Relaxed structures: Pnma BaCl2(100) on Pnma Rb2ZnCl4(001)

3 cells of BaCl2(100) on 2 of Rb2ZnCl4(001), with [001] along [100]; the film is strained by +0.6% and −2.2% in the plane and +0.9% along its normal. The learned potential PET-MAD placed the film on the substrate, for up to three pairs of terminations. DFT then relaxed up to 6 Å on each side of the interface, with the rest of the substrate held and the rest of the film rigid, and the same atoms of each slab alone.

The interface (30 Ba, 108 Cl, 24 Rb and 12 Zn atoms), relaxed in r2SCAN+rVV10:
174
Lattice="0 9.216 0 -14.2037 0 0 0 0 51.2" pbc="T T F"
Rb -8.856 4.99 6.853
Rb -1.754 4.99 6.853
Cl -10.598 7.662 7.041
Cl -7.145 7.68 7.019
Cl -3.496 7.662 7.041
Cl -0.044 7.68 7.019
Cl -8.887 1.891 7.672
Cl -1.785 1.891 7.672
Cl -12.449 4.457 7.754
Cl -5.347 4.457 7.754
Zn -12.431 6.722 7.92
Zn -5.33 6.722 7.92
Rb -12.424 1.099 8.034
Rb -5.323 1.099 8.034
Zn -8.881 2.568 9.828
Zn -1.779 2.568 9.828
Rb -8.871 8.078 10.01
Rb -1.769 8.078 10.01
Cl -8.89 4.805 10.105
Cl -1.788 4.805 10.105
Cl -12.442 7.486 10.084
Cl -5.34 7.486 10.084
Cl -14.188 1.645 10.842
Cl -10.672 1.634 10.841
Cl -7.086 1.645 10.842
Cl -3.571 1.634 10.841
Rb -12.426 4.444 11.139
Rb -5.324 4.444 11.139
Rb -12.428 9.06 13.006
Rb -5.326 9.06 13.006
Cl -14.166 6.257 13.267
Cl -10.691 6.257 13.267
Cl -7.064 6.257 13.267
Cl -3.589 6.257 13.267
Cl -8.877 0.176 14.129
Cl -1.776 0.176 14.129
Cl -12.428 2.929 14.09
Cl -5.326 2.929 14.09
Rb -8.877 3.449 14.193
Rb -1.776 3.449 14.193
Zn -8.877 7.151 14.258
Zn -1.776 7.151 14.258
Zn -12.428 2.065 16.191
Zn -5.326 2.065 16.191
Rb -12.428 5.767 16.256
Rb -5.326 5.767 16.256
Cl -12.428 9.04 16.32
Cl -5.326 9.04 16.32
Cl -8.877 6.287 16.359
Cl -1.776 6.287 16.359
Cl -10.615 2.959 17.182
Cl -7.14 2.959 17.182
Cl -3.513 2.959 17.182
Cl -0.038 2.959 17.182
Rb -8.877 0.156 17.444
Rb -1.776 0.156 17.444
Cl -10.725 7.487 19.172
Rb -8.896 4.755 19.41
Rb -1.816 4.755 19.391
Cl -3.611 7.608 19.479
Cl -0.161 7.574 19.458
Cl -7.255 7.711 19.743
Rb -12.498 1.149 19.867
Cl -12.518 4.473 20.133
Cl -5.421 4.509 20.333
Zn -12.477 6.72 20.35
Zn -5.385 6.762 20.596
Rb -5.198 1.161 20.7
Cl -1.466 1.753 20.829
Cl -9.444 1.789 20.899
Cl -12.354 7.668 22.362
Cl -9.113 4.922 22.721
Cl -1.528 4.885 22.689
Cl -5.216 7.552 22.687
Rb -8.938 8.217 22.713
Rb -1.703 8.168 22.678
Zn -8.94 2.693 22.96
Zn -1.693 2.66 22.954
Rb -12.403 4.511 23.347
Cl -6.982 1.737 23.51
Rb -5.284 4.5 23.613
Cl -3.614 1.719 23.654
Cl -0.175 1.806 24.421
Cl -10.313 1.847 24.582
Cl -12.393 7.715 25.732
Cl -7.716 7.886 25.666
Cl -2.855 7.889 25.678
Cl -7.502 4.435 26.008
Cl -3.053 4.445 26.018
Cl -12.405 4.347 26.4
Ba -12.396 1.381 27.02
Ba -7.762 1.563 26.995
Ba -2.843 1.571 27.014
Ba -9.976 6.173 27.124
Ba -0.603 6.184 27.142
Ba -5.286 6.329 27.193
Cl -5.298 0.061 27.893
Cl -10.02 9.081 28
Cl -0.571 9.097 28
Cl -9.913 3.501 28.783
Cl -0.674 3.502 28.791
Cl -5.284 3.603 28.821
Cl -7.638 6.707 29.349
Cl -12.396 6.679 29.375
Cl -2.946 6.716 29.358
Cl -12.394 1.137 30.153
Cl -7.652 1.119 30.152
Cl -2.936 1.118 30.16
Ba -12.395 4.012 31.048
Ba -7.66 4.012 31.048
Ba -2.926 4.012 31.048
Ba -10.028 8.62 31.059
Ba -5.293 8.62 31.059
Ba -0.558 8.62 31.059
Cl -10.027 5.726 31.909
Cl -5.293 5.726 31.909
Cl -0.558 5.726 31.909
Cl -10.028 2.075 32.796
Cl -5.293 2.075 32.796
Cl -0.559 2.075 32.796
Cl -12.395 8.132 33.257
Cl -7.66 8.132 33.257
Cl -2.926 8.132 33.257
Cl -12.395 4.481 34.145
Cl -7.66 4.481 34.145
Cl -2.926 4.481 34.145
Ba -12.395 1.586 34.995
Ba -7.66 1.586 34.995
Ba -2.926 1.586 34.995
Ba -10.028 6.194 35.006
Ba -5.293 6.194 35.006
Ba -0.558 6.194 35.006
Cl -10.027 9.089 35.856
Cl -5.293 9.089 35.856
Cl -0.558 9.089 35.856
Cl -10.028 3.524 36.743
Cl -5.293 3.524 36.743
Cl -0.559 3.524 36.743
Cl -12.395 6.683 37.204
Cl -7.66 6.683 37.204
Cl -2.926 6.683 37.204
Cl -12.395 1.118 38.092
Cl -7.66 1.118 38.092
Cl -2.926 1.118 38.092
Ba -12.395 4.012 38.942
Ba -7.66 4.012 38.942
Ba -2.926 4.012 38.942
Ba -10.028 8.62 38.953
Ba -5.293 8.62 38.953
Ba -0.558 8.62 38.953
Cl -10.027 5.743 39.774
Cl -5.293 5.743 39.774
Cl -0.558 5.743 39.774
Cl -10.027 2.039 40.717
Cl -5.292 2.039 40.717
Cl -0.557 2.039 40.717
Cl -12.393 8.164 41.279
Cl -7.658 8.164 41.279
Cl -2.923 8.164 41.279
Cl -12.396 4.559 41.999
Cl -7.662 4.559 41.999
Cl -2.927 4.559 41.999
Ba -10.028 6.219 42.816
Ba -5.294 6.219 42.816
Ba -0.559 6.219 42.816
Ba -12.397 1.666 43.104
Ba -7.662 1.666 43.104
Ba -2.928 1.666 43.104
Cl -10.026 8.976 44.115
Cl -5.292 8.976 44.115
Cl -0.557 8.976 44.115
Cl -10.025 3.45 44.332
Cl -5.29 3.45 44.332
Cl -0.555 3.45 44.332

The strained slab of Pnma BaCl2(100) alone (30 Ba and 60 Cl atoms), relaxed in r2SCAN+rVV10:
90
Lattice="0 9.216 0 -14.2037 0 0 0 0 32" pbc="T T F"
Cl -12.396 8.05 6.668
Cl -7.661 8.05 6.668
Cl -2.926 8.05 6.668
Cl -12.394 4.359 6.885
Cl -7.66 4.359 6.885
Cl -2.925 4.359 6.885
Ba -10.03 6.265 7.897
Ba -5.295 6.265 7.897
Ba -0.56 6.265 7.897
Ba -12.396 1.601 8.185
Ba -7.661 1.601 8.185
Ba -2.927 1.601 8.185
Cl -10.028 9.158 9.002
Cl -5.293 9.158 9.002
Cl -0.559 9.158 9.002
Cl -10.027 3.546 9.723
Cl -5.292 3.546 9.723
Cl -0.557 3.546 9.723
Cl -12.397 6.639 10.284
Cl -7.662 6.639 10.284
Cl -2.928 6.639 10.284
Cl -12.396 1.127 11.227
Cl -7.662 1.127 11.227
Cl -2.927 1.127 11.227
Ba -12.397 4.004 12.048
Ba -7.662 4.004 12.048
Ba -2.928 4.004 12.048
Ba -10.03 8.612 12.059
Ba -5.295 8.612 12.059
Ba -0.56 8.612 12.059
Cl -10.029 5.717 12.909
Cl -5.295 5.717 12.909
Cl -0.56 5.717 12.909
Cl -10.03 2.067 13.796
Cl -5.295 2.067 13.796
Cl -0.561 2.067 13.796
Cl -12.397 8.124 14.258
Cl -7.662 8.124 14.258
Cl -2.928 8.124 14.258
Cl -12.397 4.473 15.145
Cl -7.662 4.473 15.145
Cl -2.928 4.473 15.145
Ba -12.397 1.578 15.995
Ba -7.662 1.578 15.995
Ba -2.928 1.578 15.995
Ba -10.03 6.186 16.006
Ba -5.295 6.186 16.006
Ba -0.56 6.186 16.006
Cl -10.029 9.081 16.857
Cl -5.295 9.081 16.857
Cl -0.56 9.081 16.857
Cl -10.03 3.516 17.744
Cl -5.295 3.516 17.744
Cl -0.561 3.516 17.744
Cl -12.397 6.674 18.205
Cl -7.662 6.674 18.205
Cl -2.928 6.674 18.205
Cl -12.397 1.11 19.092
Cl -7.662 1.11 19.092
Cl -2.928 1.11 19.092
Ba -12.397 4.004 19.942
Ba -7.662 4.004 19.942
Ba -2.928 4.004 19.942
Ba -10.03 8.612 19.953
Ba -5.295 8.612 19.953
Ba -0.56 8.612 19.953
Cl -10.029 5.735 20.774
Cl -5.295 5.735 20.774
Cl -0.56 5.735 20.774
Cl -10.029 2.031 21.717
Cl -5.294 2.031 21.717
Cl -0.559 2.031 21.717
Cl -12.395 8.156 22.279
Cl -7.66 8.156 22.279
Cl -2.925 8.156 22.279
Cl -12.398 4.551 22.999
Cl -7.664 4.551 22.999
Cl -2.929 4.551 22.999
Ba -10.03 6.211 23.816
Ba -5.296 6.211 23.816
Ba -0.561 6.211 23.816
Ba -12.399 1.658 24.105
Ba -7.664 1.658 24.105
Ba -2.93 1.658 24.105
Cl -10.028 8.968 25.115
Cl -5.294 8.968 25.115
Cl -0.559 8.968 25.115
Cl -10.027 3.442 25.332
Cl -5.292 3.442 25.332
Cl -0.557 3.442 25.332
